Relaxed structures: amorphous Sb26Te74

A learned potential made each cell by melting and quenching, and DFT then relaxed it at 0 K.

A cell of the glass, with its volume free (Sb26Te74), relaxed in r2SCAN+rVV10:
100
Lattice="15.2793 0 0 0 15.2793 0 0 0 15.2793" pbc="T T T"
Te 7.879 8.758 0.262
Sb 7.516 0.481 0.443
Te 5.296 12.985 0.446
Te 12.165 10.302 0.49
Te 15.012 14.702 0.581
Te 12.248 14.798 0.857
Te 3.289 2.538 1.026
Te 6.259 6.552 1.045
Te 15.164 9.45 1.146
Te 2.574 5.252 1.358
Sb 13.639 5.479 1.566
Sb 9.538 4.465 1.693
Te 7.884 11.344 1.715
Te 4.069 10.641 2.156
Te 0.204 1.702 2.391
Sb 10.926 8.495 2.433
Te 8.922 14.191 2.439
Sb 5.88 2.98 2.455
Sb 11.973 12.686 2.777
Te 14.917 12.339 2.905
Te 2.891 8.199 2.996
Te 0.742 4.755 3.405
Te 13.5 7.707 3.363
Te 11.749 4.206 3.496
Sb 5.609 7.498 3.611
Te 4.869 0.691 3.668
Sb 12.936 1.375 3.721
Te 8.568 2.4 4.077
Te 2.656 13.091 4.294
Te 4.93 4.791 4.531
Te 10.981 10.079 4.88
Te 8.648 6.647 5.064
Te 13.18 14.002 5.15
Sb 7.205 15.249 5.125
Te 14.578 10.622 5.157
Sb 1.617 1.968 5.258
Te 5.39 12.561 5.292
Sb 2.127 10.213 5.499
Te 8.288 10.362 5.457
Te 14.221 2.492 6.061
Sb 7.642 4.195 6.129
Te 1.207 7.425 6.114
Te 1.675 14.621 6.418
Te 11.689 6.469 6.494
Te 5.061 9.004 6.736
Te 11.324 0.162 6.758
Te 9.578 13.158 6.887
Sb 3.643 6.388 7.337
Te 6.364 1.458 7.532
Te 10.222 3.579 7.625
Sb 7.965 8.195 7.577
Te 1.939 3.824 7.849
Te 13.996 5.787 7.847
Te 5.265 13.081 7.965
Te 1.596 11.126 8.153
Te 15.102 8.448 8.432
Te 13.042 11.982 8.373
Sb 8.943 1.257 8.768
Te 10.756 7.77 8.819
Te 6.745 5.624 9.049
Sb 4.345 10.578 9.07
Sb 13.784 14.579 9.209
Te 8.983 12.868 9.523
Te 3.816 3.1 9.74
Te 2.695 0.462 9.995
Te 3.289 7.454 9.959
Sb 9.342 5.086 10.094
Te 7.213 9.7 10.315
Sb 11.256 11.145 10.351
Te 14.569 2.375 10.644
Te 0.845 6.216 11.025
Te 0.475 13.443 10.955
Te 13.984 9.652 11.23
Te 11.853 15.117 11.236
Te 8.819 2.505 11.334
Te 13.106 5.712 11.388
Sb 5.994 7.43 11.429
Te 4.494 12.883 11.619
Sb 6.147 15.217 11.555
Te 10.092 8.529 11.984
Sb 0.996 0.65 12.229
Sb 1.927 3.876 12.235
Te 1.827 9.864 12.548
Te 12.091 12.727 12.531
Te 6.131 3.899 12.721
Sb 13.022 3.297 12.894
Te 8.614 6.324 12.875
Sb 12.756 7.957 13.161
Sb 6.208 11.441 13.304
Te 8.321 14.487 13.273
Te 4.712 1.36 13.617
Te 3.933 5.425 13.583
Te 4.448 9.246 13.624
Te 0.005 3.606 14.512
Te 0.985 11.47 14.573
Te 9.64 11.471 14.828
Te 0.133 7.142 14.892
Te 3.079 14.473 14.863
Te 9.641 2.321 15.133
Te 11.248 5.931 15.174

A cell of the glass, with its volume free (Sb26Te74), relaxed in r2SCAN+rVV10:
100
Lattice="15.2517 0 0 0 15.2517 0 0 0 15.2517" pbc="T T T"
Te 8.618 0.735 0.08
Te 7.456 9.993 0.109
Sb 1.1 11.805 0.291
Te 3.077 3.633 0.522
Sb 10.698 4.576 0.516
Te 1.503 5.981 0.608
Te 5.791 13.435 1.002
Te 14.706 8.837 1.189
Sb 4.871 10.613 1.31
Te 11.039 0.771 1.445
Sb 7.654 7.459 1.448
Te 12.167 10.09 1.464
Te 13.481 12.619 1.574
Te 9.346 11.901 1.819
Sb 3.493 14.443 2.401
Te 15.037 0.02 2.539
Te 12.457 5.718 2.49
Sb 13.712 3.039 2.625
Sb 6.756 4.367 2.614
Te 5.065 2.127 3.012
Te 5.029 7.915 2.999
Te 2.421 11.841 3.004
Te 9.166 3.163 3.44
Sb 11.179 13.654 3.499
Te 0.802 4.26 3.561
Te 9.298 8.125 3.751
Te 0.206 9.048 3.976
Te 7.494 0.618 4.277
Te 5.763 10.281 4.309
Sb 14.721 11.786 4.27
Sb 8.631 10.756 4.374
Te 5.652 13.701 4.541
Te 13.567 14.853 4.858
Sb 10.823 5.212 4.96
Te 12.013 10.941 4.97
Te 6.136 5.486 5.425
Te 12.334 2.875 5.663
Sb 3.897 3.438 5.714
Te 9.606 14.536 5.69
Te 1.179 1.504 6.007
Te 13.235 6.805 6.179
Sb 14.855 4.163 6.457
Te 2.718 7.355 6.487
Te 2.991 11.495 6.834
Te 8.241 4.427 6.9
Sb 4.233 14.568 6.879
Te 5.538 1.838 7.343
Te 0.407 12.421 7.257
Te 11.683 12.36 7.383
Te 10.306 8.351 7.478
Te 6.104 8.831 7.608
Te 8.354 10.34 7.884
Te 2.745 4.952 8.036
Te 0.694 8.345 8.033
Te 6.338 13.371 8.3
Sb 1.312 15.239 8.419
Te 13.719 0.452 8.575
Sb 12.343 6.182 8.946
Sb 8.133 6.517 8.89
Te 9.675 0.988 8.978
Sb 12.551 10.087 9.048
Te 13.8 3.744 9.35
Sb 4.273 11.266 9.436
Te 3.111 2.15 9.687
Te 9.969 13.487 9.879
Te 10.127 4.734 9.95
Te 4.243 7.015 10.203
Te 14.804 11.777 10.176
Te 2.043 9.328 10.277
Te 6.229 4.902 10.46
Sb 5.59 15.111 10.757
Te 2.957 13.389 10.865
Sb 12.914 14.263 10.874
Te 8.004 1.818 11.01
Te 10.912 10.812 11.177
Te 0.161 5.356 11.327
Te 13.333 7.745 11.257
Te 8.193 8.55 11.499
Te 1.347 2.711 11.842
Te 5.485 8.86 11.995
Te 6.887 12.959 12.239
Te 11.729 1.448 12.271
Te 15.248 14.748 12.451
Sb 8.236 5.873 12.744
Sb 9.42 14.813 12.726
Sb 3.711 3.98 13.051
Te 14.463 11.722 13.091
Te 2.182 6.555 13.176
Te 14.819 8.939 13.404
Te 5.176 1.076 13.523
Sb 4.341 13.523 13.693
Te 12.792 4.849 13.844
Te 11.291 12.988 13.953
Te 3.219 10.459 14.137
Te 5.889 6.163 14.345
Sb 13.134 0.267 14.456
Te 10.071 7.146 14.757
Te 7.316 3.683 14.873
Te 14.508 2.961 14.984
Te 1.858 14.631 15.168

A cell of the glass, with its volume free (Sb26Te74), relaxed in r2SCAN+rVV10:
100
Lattice="15.2711 0 0 0 15.2711 0 0 0 15.2711" pbc="T T T"
Te 0.619 6.662 0.128
Sb 3.19 13.224 0.088
Te 6.875 3.772 0.734
Sb 6.265 0.751 0.838
Te 13.784 2.205 0.842
Te 2.893 10.274 1.052
Te 8.168 7.381 1.279
Sb 15.229 9.299 1.287
Te 14.009 12.23 1.394
Te 5.687 13.079 1.44
Te 12.425 8.328 1.565
Te 10.87 14.545 1.648
Sb 11.217 10.951 1.742
Te 4.34 6.246 2.143
Te 9.258 3.163 2.154
Te 1.607 3.012 2.277
Te 1.77 14.294 2.431
Te 8.75 9.576 2.906
Sb 5.025 10.351 2.886
Sb 13.114 0.429 3.035
Te 8.686 0.254 3.137
Sb 1.169 5.89 3.087
Te 13.561 5.367 3.237
Te 3.802 2.719 3.916
Te 0.704 8.87 3.951
Te 14.245 12.488 4.131
Te 3.891 14.993 4.063
Te 8.055 12.764 4.267
Te 11.5 2.277 4.387
Te 4.347 7.921 4.382
Sb 12.867 8.001 4.376
Te 11.762 11.248 4.506
Te 10.06 7.221 4.86
Te 3.669 11.84 4.925
Te 0.193 1.52 5.319
Te 6.794 5.392 5.436
Te 6.54 1.044 5.73
Sb 13.426 3.792 5.853
Te 1.49 5.584 6.076
Te 8.571 3.473 6.309
Sb 2.326 2.974 6.468
Sb 5.494 10.406 6.624
Te 10.839 5.333 6.843
Sb 8.142 14.049 6.811
Te 10.886 15.089 6.918
Te 1.123 12.933 7.12
Te 14.527 10.575 7.25
Te 9.515 11.144 7.312
Te 5.022 5.582 7.671
Te 13.102 7.919 7.704
Te 3.127 9.205 7.727
Te 14.635 0.088 7.85
Te 3.778 15.24 7.949
Te 12.651 2.325 8.427
Te 8.213 8.761 8.452
Sb 5.686 2.002 8.648
Te 5.68 12.468 8.625
Te 11.587 11.675 9.05
Te 7.169 6.057 9.388
Sb 15.203 7.095 9.393
Sb 2.579 11.706 9.372
Te 14.691 4.001 9.535
Sb 11.02 14.379 9.687
Te 7.574 0.21 9.868
Te 0.204 10.168 9.956
Sb 4.255 8.335 10.348
Te 13.775 13.874 10.291
Te 8.839 2.669 10.362
Te 3.018 5.814 10.443
Te 6.911 10.487 10.369
Te 2.677 14.606 10.512
Te 10.337 5.736 10.853
Sb 11.483 8.346 11.023
Te 4.091 2.428 11.116
Te 9.37 12.025 11.924
Sb 5.374 4.858 12.026
Te 14.057 7.498 11.988
Sb 14.901 1.163 12.073
Te 12.136 1.753 12.11
Sb 13.198 4.508 12.133
Te 2.49 9.683 12.064
Sb 5.196 15.083 12.133
Te 6.752 7.691 12.304
Te 5.289 12.025 12.812
Te 8 3.277 13.035
Te 0.408 12.503 13.133
Te 11.409 13.234 13.438
Te 0.316 3.639 13.467
Sb 9.36 6.065 13.553
Te 10.444 8.8 13.564
Te 13.218 11.127 13.57
Te 7.973 15.2 13.962
Sb 7.649 12.356 14.347
Te 3.771 0.729 14.505
Te 3.962 4.605 14.522
Te 14.902 14.918 14.491
Te 11.734 5.087 14.858
Te 6.444 8.874 14.856
Sb 11.038 2.336 15.041
Sb 3.391 7.465 14.973

A cell of the glass, with its volume free (Sb26Te74), relaxed in r2SCAN+rVV10:
100
Lattice="15.2189 0 0 0 15.2189 0 0 0 15.2189" pbc="T T T"
Te 10.902 1.78 0.161
Te 3.038 9.728 0.344
Sb 8.88 4.041 0.433
Te 5.526 11.988 0.403
Te 4.247 1.211 0.454
Te 6.289 6.056 0.538
Sb 1.371 7.416 0.646
Te 14.339 11.37 0.564
Te 14.979 0.882 0.779
Te 2.843 3.655 1.187
Sb 11.998 7.634 1.338
Te 9.73 12.196 1.479
Sb 13.098 2.86 1.635
Te 8.411 14.671 1.818
Sb 7.726 8.144 2.027
Te 7.451 2.421 2.44
Te 3.585 14.498 2.387
Sb 14.74 8.745 2.504
Te 10.375 5.11 2.728
Te 1.686 12.311 2.862
Sb 5.292 4.911 2.991
Te 10.715 9.407 3.228
Te 1.249 2.771 3.314
Te 3.255 6.942 3.264
Te 5.826 9.875 3.363
Te 12.64 12.995 3.738
Te 11.347 0.376 3.949
Te 14.314 6.205 3.939
Sb 6.311 13.15 3.951
Te 9.575 3.032 4.44
Te 7.359 6.318 4.516
Te 1.319 9.705 4.534
Te 15.19 13.795 4.484
Sb 3.876 1.674 4.593
Te 8.725 12.026 5.034
Sb 1.752 5.178 5.186
Te 6.573 0.429 5.5
Te 13.564 1.609 5.51
Te 10.607 7.587 5.542
Sb 5.455 8.137 5.603
Te 14.095 9.965 6.034
Te 4.523 12.064 5.999
Te 12.065 3.885 6.14
Te 4.394 4.088 6.132
Sb 13.665 7.201 6.517
Sb 9.46 14.355 6.451
Te 2.463 0.401 6.697
Te 11.053 10.116 7.081
Te 0.155 3.626 7.356
Te 11.989 13.308 7.381
Te 7.352 8.843 7.611
Sb 5.2 14.243 7.641
Te 1.291 6.888 7.756
Te 2.815 9.296 7.833
Te 7.83 4.114 7.959
Te 10.001 6.014 8.13
Te 0.497 13.023 8.088
Sb 2.718 2.796 8.418
Te 9.564 1.973 8.628
Te 7.826 13.211 8.735
Te 5.83 1.93 9.105
Sb 11.74 3.809 9.142
Te 14.46 10.902 9.44
Te 4.135 5.534 9.643
Sb 5.463 8.275 9.628
Te 10.528 9.472 9.686
Te 2.736 13.108 9.811
Te 11.473 14.57 9.808
Te 13.427 1.338 9.926
Te 12.819 8.027 10.262
Sb 2.264 10.282 10.591
Sb 7.569 0.196 10.685
Sb 6.472 4.482 10.799
Te 14.488 4.866 10.933
Te 2.155 1.721 11.209
Te 7.317 7.327 11.68
Te 4.949 10.602 11.669
Sb 0.558 14.482 11.714
Te 10.345 4.254 11.819
Te 2.097 7.398 11.837
Te 13.853 11.956 11.935
Te 5.233 14.3 11.859
Sb 12.421 6.104 12.583
Te 12.011 1.878 12.695
Te 8.328 13.044 12.786
Sb 0.344 3.334 13.034
Te 5.235 3.401 13.311
Te 7.711 2.04 13.447
Te 15.07 8.161 13.4
Te 2.574 5.053 13.516
Sb 5.061 8.377 13.493
Sb 1.096 11.069 13.611
Te 13.655 14.898 13.849
Te 2.202 13.721 13.911
Te 10.702 13.025 14.221
Sb 6.622 14.531 14.511
Te 9.938 7.057 14.679
Te 12.357 9.771 14.661
Te 7.25 9.969 14.782
Te 13.9 4.966 15.155

A cell of the glass, with its volume free (Sb26Te74), relaxed in r2SCAN+rVV10:
100
Lattice="15.2205 0 0 0 15.2205 0 0 0 15.2205" pbc="T T T"
Te 2.698 1.45 0.008
Sb 5.722 2.421 0.184
Te 7.272 6.528 0.157
Te 5.904 9.905 0.242
Sb 2.416 4.558 0.317
Te 10.299 9.771 0.271
Te 0.265 13.263 0.32
Sb 13.191 5.225 0.43
Te 14.363 8.164 0.388
Te 8.287 3.959 0.537
Te 3.21 7.546 0.563
Sb 2.103 11.164 0.681
Te 12.243 2.356 0.874
Te 8.325 13.423 1.043
Te 4.177 13.098 1.277
Sb 2.111 14.871 2.142
Te 10.965 6.195 2.314
Te 6.146 0.089 2.361
Te 4.449 4.085 2.372
Te 13.011 12.433 2.352
Te 0.452 4.709 2.536
Sb 5.611 6.73 2.515
Te 12.22 8.608 2.501
Sb 1.314 7.554 2.819
Te 14.398 1.832 2.97
Te 1.221 10.681 3.432
Sb 7.747 2.905 3.51
Te 10.282 0.06 3.883
Te 10.551 12.19 3.87
Te 7.959 9.078 4.058
Te 4.151 0.905 4.184
Te 10.48 3.001 4.282
Te 3.824 10.25 4.298
Te 7.454 5.537 4.385
Te 14.076 7.799 4.764
Te 6.867 12.843 4.89
Sb 13.114 14.904 4.895
Te 13.526 5.102 4.965
Te 3.282 7.524 5.067
Te 10.1 7.721 5.339
Te 0.94 1.663 5.417
Te 0.759 13.969 5.577
Te 4.402 13.713 5.676
Te 7.083 1.76 6.206
Te 2.503 4.681 6.193
Te 11.896 12.697 6.433
Sb 8.766 14.714 6.423
Sb 6.457 9.582 6.473
Te 13.471 1.746 6.875
Te 1.002 10.85 6.919
Sb 9.578 3.727 7.075
Te 11.912 5.516 7.358
Te 8.824 10.997 7.424
Sb 0.446 6.092 7.526
Te 6.782 6.994 7.604
Te 13.728 9.786 7.696
Te 10.333 8.767 8.014
Te 10.812 1.402 8.166
Te 3.431 1.295 8.287
Sb 0.47 14.733 8.512
Te 6.684 14.235 8.901
Te 2.002 8.06 9.006
Sb 3.045 4.003 9.139
Te 13.042 13.667 9.09
Te 1.994 12.402 9.162
Te 0.189 4.046 9.412
Te 4.947 10.355 9.414
Te 6.409 3.288 9.49
Te 9.814 5.572 9.862
Sb 6.078 7.847 10.178
Te 13.638 11.084 10.15
Sb 7.536 11.871 10.288
Sb 8.658 0.609 10.514
Sb 4.764 0.903 10.783
Te 10.693 9.93 11.047
Te 3.086 6.831 11.207
Te 14.25 7.921 11.223
Te 9.876 13.437 11.329
Te 0.632 0.501 11.41
Sb 12.026 4.716 11.471
Te 7.468 4.848 11.516
Te 2.836 14.039 11.797
Te 12.743 0.812 12.05
Te 2.996 2.854 12.024
Te 8.23 8.866 11.995
Te 10.532 2.482 12.476
Te 5.759 12.597 12.628
Sb 4.768 9.925 12.663
Te 1.954 10.579 12.764
Te 7.018 0.723 13.047
Sb 1.1 7.86 13.188
Sb 12.366 8.809 13.258
Te 14.983 4.245 13.405
Te 4.867 4.554 13.386
Te 13.703 11.569 13.472
Te 11.008 6.117 13.71
Sb 7.966 11.348 14.174
Sb 14.354 1.599 14.258
Te 9.203 0.419 14.845
Sb 11.519 12.319 15.109
